Relaxed crystal structures

K2ZnOsO6 (Fm-3m), relaxed in r2SCAN:
{"group": "Fm-3m", "cell": {"a": 7.91}, "sites": [["K", "8c", 0.25, 0.25, 0.25], ["Zn", "4a", 0, 0, 0], ["Os", "4b", 0.5, 0.5, 0.5], ["O", "24e", 0.2662, 0, 0]]}

ZnTi2SnO6 (P-3), relaxed in r2SCAN:
{"group": "P-3", "cell": {"a": 5.071, "c": 11.826}, "sites": [["Zn", "2d", "1/3", "2/3", 0.0348], ["Ti", "2c", 0, 0, 0.1768], ["Ti", "2d", "1/3", "2/3", 0.7856], ["Sn", "2d", "1/3", "2/3", 0.3828], ["O", "6g", 0.3455, 0.3078, 0.1023], ["O", "6g", 0.327, 0.0144, 0.2856]]}

Bi2ZnPdO6 (P21/c), relaxed in r2SCAN:
{"group": "P2_1/n", "cell": {"a": 5.477, "b": 5.822, "c": 7.834, "beta": 91.08}, "sites": [["Bi", "4e", 0.9927, 0.0675, 0.2303], ["Zn", "2c", 0, 0.5, 0], ["Pd", "2b", 0.5, 0, 0], ["O", "4e", 0.0953, 0.4587, 0.2553], ["O", "4e", 0.7091, 0.2766, 0.0628], ["O", "4e", 0.684, 0.3215, 0.4764]]}

Bi2Pd2O7 (Fd-3m), relaxed in r2SCAN:
{"group": "Fd-3m", "origin": 2, "cell": {"a": 10.387}, "sites": [["Bi", "16d", 0.5, 0.5, 0.5], ["Pd", "16c", 0, 0, 0], ["O", "48f", 0.3308, 0.125, 0.125], ["O", "8b", 0.375, 0.375, 0.375]]}

Bi2ZnPdO6 (P21/c), relaxed in PBEsol:
{"group": "P2_1/n", "cell": {"a": 5.436, "b": 5.814, "c": 7.769, "beta": 90.85}, "sites": [["Bi", "4e", 0.9899, 0.0659, 0.2358], ["Zn", "2c", 0, 0.5, 0], ["Pd", "2b", 0.5, 0, 0], ["O", "4e", 0.1002, 0.4602, 0.2548], ["O", "4e", 0.7003, 0.2826, 0.0614], ["O", "4e", 0.6835, 0.3214, 0.4727]]}

Bi2ZnPdO6 (R3), relaxed in r2SCAN:
{"group": "R3", "cell": {"a": 5.636, "c": 13.797}, "sites": [["Bi", "3a", 0, 0, 0], ["Bi", "3a", 0, 0, 0.4944], ["Zn", "3a", 0, 0, 0.226], ["Pd", "3a", 0, 0, 0.7133], ["O", "9b", 0.4363, 0.029, 0.9544], ["O", "9b", 0.984, 0.5678, 0.4532]]}

Bi2ZnPdO6 (C2/c), relaxed in r2SCAN:
{"group": "C2/c", "cell": {"a": 9.567, "b": 5.552, "c": 9.828, "beta": 107.12}, "sites": [["Bi", "8f", 0.1312, 0.2204, 0.1246], ["Zn", "4e", 0, 0.2447, 0.75], ["Pd", "4d", 0.25, 0.25, 0.5], ["O", "8f", 0.0853, 0.1778, 0.5819], ["O", "8f", 0.1644, 0.5512, 0.39], ["O", "8f", 0.346, 0.5387, 0.166]]}

Bi2ZnPdO6 (P21/c), relaxed in r2SCAN:
{"group": "P2_1/c", "cell": {"a": 7.854, "b": 5.518, "c": 11.51, "beta": 90.76}, "sites": [["Bi", "4e", -0.0228, 0.7129, 0.1224], ["Bi", "4e", 0.5035, 0.726, 0.1251], ["Zn", "4e", 0.2497, 0.2487, 0.1245], ["Pd", "4e", 0.7493, 0.2546, 0.1251], ["O", "4e", 0.9985, 0.2758, 0.1684], ["O", "4e", 0.502, 0.3169, 0.0835], ["O", "4e", 0.2751, 0.0625, 0.2819], ["O", "4e", 0.6821, 0.0419, 0.2574], ["O", "4e", 0.1832, -0.0215, 0.5027], ["O", "4e", 0.2242, 1.0419, 0.9742]]}
